Relaxed point defects in GaCsO2 (I-42d)

Each is one defect in a periodic cell, named by the atoms that it adds and removes. Nearby atoms may have rearranged, and its site needn't be the most stable one. Unless it was free, the lattice is the bulk crystal's, which may come from another functional.

Ga in place of one O atom (Cs12Ga13O23, charge +2, atomic moments summing to 0.7 μB), relaxed in r2SCAN:
48
Lattice="5.9085 0 -8.1501 8.8628 -2.9543 4.0751 2.9543 -8.8628 -4.0751" pbc="T T T"
Ga 8.408 -7.358 -11.188
O 7.432 -6.469 -9.55
O 16.276 -11.211 -8.684
Ga 6.002 -0.502 -8.272
Ga 5.981 -6.042 -8.241
Cs 8.961 -8.928 -8.1
Ga 11.923 -5.747 -7.938
O 12.149 -10.175 -7.363
O 5.378 -1.916 -7.392
O 6.558 -4.594 -7.27
O 5.629 -7.382 -7.072
O 11.494 -7.271 -7.018
Ga 5.956 -8.983 -6.252
Ga 5.934 -3.21 -6.192
Ga 11.805 -8.862 -6.125
Cs 14.773 -6.123 -6.075
Cs 8.906 -5.929 -6.106
Ga 11.874 -2.871 -5.907
O 4.454 -3.64 -5.158
O 7.367 -2.555 -5.239
O 10.296 -9.275 -5.132
O 13.311 -8.626 -5.083
O 10.365 -3.387 -5.023
O 7.219 -8.797 -4.938
Cs 6 -6.003 -4.19
Ga 3.043 -2.9 -4.198
Ga 8.84 -8.882 -4.063
Cs 11.728 -5.99 -4.1
Ga 8.811 -2.904 -4.132
O 3.535 -1.288 -3.477
O 9.066 -7.279 -3.19
O 8.404 -4.299 -3.005
O 8.669 -10.193 -2.763
O 2.682 -3.901 -2.682
Cs 11.822 -8.932 -2.232
Ga 8.815 -5.837 -2.079
Cs 5.865 -2.982 -2.072
Cs 11.556 -3.048 -2.091
Cs 5.915 -8.666 -1.93
Ga 3.104 -5.401 -1.828
O 1.374 -0.589 -1.366
O 10.359 -5.643 -1.088
O 7.325 -6.142 -1.011
O 4.408 -5.252 -0.614
Cs 8.783 -8.659 -0.134
Cs 8.806 -3.068 -0.026
Cs 3.057 -2.71 0.236
O 6.563 -4.335 1.302

Ga in place of one O atom (Cs12Ga13O23, charge -2, atomic moments summing to 0.4 μB), loosely relaxed in r2SCAN:
48
Lattice="5.9085 0 -8.1501 8.8628 -2.9543 4.0751 2.9543 -8.8628 -4.0751" pbc="T T T"
Cs 12.505 -9.039 -9.731
O 7.356 -6.149 -9.17
Cs 8.985 -8.902 -8.077
Ga 5.897 -5.866 -8.128
Ga 11.749 -5.874 -8.13
Cs 8.593 -2.641 -8.038
O 5.397 -7.339 -7.158
O 12.287 -10.41 -7.056
O 11.412 -7.416 -7.146
O 6.358 -4.503 -6.986
Cs 8.908 -5.87 -6.289
Ga 5.794 -8.88 -6.239
Ga 11.753 -3.009 -6.173
Ga 11.831 -8.878 -6.107
Cs 14.61 -6.026 -6.096
Ga 5.821 -2.96 -6.133
O 10.296 -9.28 -5.165
O 7.287 -8.521 -5.183
O 10.19 -3.366 -5.216
O 4.357 -3.449 -5.112
O 13.211 -8.401 -4.992
O 7.26 -2.522 -5.007
Cs 6.163 -5.818 -4.26
Ga 8.779 -8.929 -4.179
Cs 11.653 -5.891 -4.076
Ga 8.801 -2.968 -4.068
O 14.218 -4.728 -3.381
O 3.454 -1.223 -3.428
O 9.129 -7.51 -3.038
O 8.475 -4.459 -3.039
Ga 4.062 -7.548 -2.802
O 2.585 -3.935 -2.629
Cs 11.873 -8.929 -2.167
Cs 5.704 -2.983 -2.055
Ga 8.815 -5.98 -2.042
Cs 11.926 -2.949 -2.029
Ga 3.094 -5.634 -1.913
O 1.219 -0.649 -1.547
O 10.345 -5.629 -1.095
O 7.371 -6.249 -0.954
O 4.301 -5.036 -0.557
Cs 8.761 -3.073 -0.096
Ga 11.807 -5.823 0.012
Cs 9.382 -8.85 0.24
O 5.495 -1.679 0.732
O 6.418 -4.565 1.204
O 7.229 -2.492 3.048
Ga 8.835 -3.057 3.923

Ga in place of one Cs atom (Cs11Ga13O24, charge +2), loosely relaxed in r2SCAN:
48
Lattice="5.9085 0 -8.1501 8.8628 -2.9543 4.0751 2.9543 -8.8628 -4.0751" pbc="T T T"
Cs 11.617 -8.772 -9.949
O 7.395 -6.417 -9.367
O 6.548 -4.429 -7.359
O 12.209 -10.22 -7.224
O 5.602 -7.325 -7.063
O 11.51 -7.28 -7.013
O 5.705 -1.212 -6.622
Cs 8.814 -6.496 -6.532
Ga 6.044 -3.109 -6.339
Ga 6 -8.804 -6.088
Ga 11.793 -8.832 -6.082
Cs 14.666 -5.96 -6.145
Ga 11.739 -2.962 -6.025
O 4.43 -3.138 -5.305
O 10.066 -3.343 -5.24
O 10.362 -9.242 -4.993
O 13.284 -8.482 -5.023
O 7.316 -8.637 -4.878
O 13.169 -2.915 -4.831
O 6.95 -2.488 -4.743
Ga 5.272 -1.48 -4.715
Ga 14.839 -8.945 -4.212
Cs 11.605 -5.829 -4.225
Ga 3.018 -8.794 -4.098
Cs 6.106 -5.878 -4.02
Ga 8.782 -2.894 -4.005
Ga 8.903 -8.829 -3.939
O 3.882 -1.257 -3.486
O 3.464 -7.177 -3.386
O 9.306 -7.25 -3.062
O 2.682 -4.251 -2.945
O 8.421 -4.287 -2.897
O 8.589 -10.198 -2.76
Cs 11.652 -2.824 -2.163
Cs 11.909 -8.776 -2.098
Ga 3.021 -5.907 -2.106
Ga 8.862 -5.829 -1.985
Cs 6.025 -2.915 -1.798
O 1.462 -0.537 -1.161
O 4.474 -5.538 -1.06
O 7.422 -6.31 -0.964
O 10.333 -5.34 -0.934
Cs 8.906 -8.804 -0.09
Ga 11.794 -5.889 -0.051
Ga 5.93 -5.862 0.021
Cs 3.104 -2.959 0.082
Cs 8.868 -2.901 0.127
O 6.265 -4.308 0.955

Ga in place of one Cs atom (Cs11Ga13O24, charge +1, atomic moments summing to 0.7 μB), loosely relaxed in r2SCAN:
48
Lattice="5.9085 0 -8.1501 8.8628 -2.9543 4.0751 2.9543 -8.8628 -4.0751" pbc="T T T"
Cs 11.576 -8.785 -9.974
O 7.339 -6.359 -9.376
O 6.454 -4.423 -7.306
O 12.237 -10.256 -7.209
O 5.592 -7.309 -7.036
O 11.524 -7.279 -7.02
O 5.783 -1.247 -6.771
Cs 8.793 -6.555 -6.591
Ga 6.034 -3.048 -6.292
Ga 5.976 -8.844 -6.097
Ga 11.776 -8.849 -6.104
Cs 14.691 -5.982 -6.13
Ga 11.764 -2.97 -6.057
O 10.133 -3.393 -5.235
O 4.487 -2.939 -5.183
O 10.322 -9.247 -5.029
O 13.232 -8.49 -5.005
O 13.177 -2.841 -4.873
O 7.268 -8.55 -4.844
O 7.092 -2.552 -4.812
Ga 5.414 -1.268 -4.619
Ga 14.795 -8.926 -4.179
Cs 11.619 -5.845 -4.241
Ga 3.027 -8.827 -4.116
Ga 8.866 -8.823 -3.959
Cs 6.11 -5.875 -4.045
Ga 2.951 -2.863 -4.044
Ga 8.815 -2.925 -4.038
O 3.45 -7.199 -3.381
O 3.705 -1.296 -3.262
O 9.34 -7.278 -3.047
O 2.662 -4.305 -3.008
O 8.466 -4.297 -2.885
O 8.541 -10.222 -2.81
Ga 2.994 -5.922 -2.119
Cs 11.74 -2.872 -2.137
Cs 11.916 -8.751 -2.042
Ga 8.883 -5.845 -1.981
Cs 5.989 -2.917 -1.835
O 1.431 -0.548 -1.192
O 4.449 -5.555 -1.056
O 7.407 -6.333 -1
O 10.336 -5.38 -0.918
Cs 8.882 -8.846 -0.088
Ga 5.929 -5.87 -0.002
Cs 3.077 -2.968 0.049
Cs 8.903 -2.889 0.109
O 6.303 -4.314 0.918
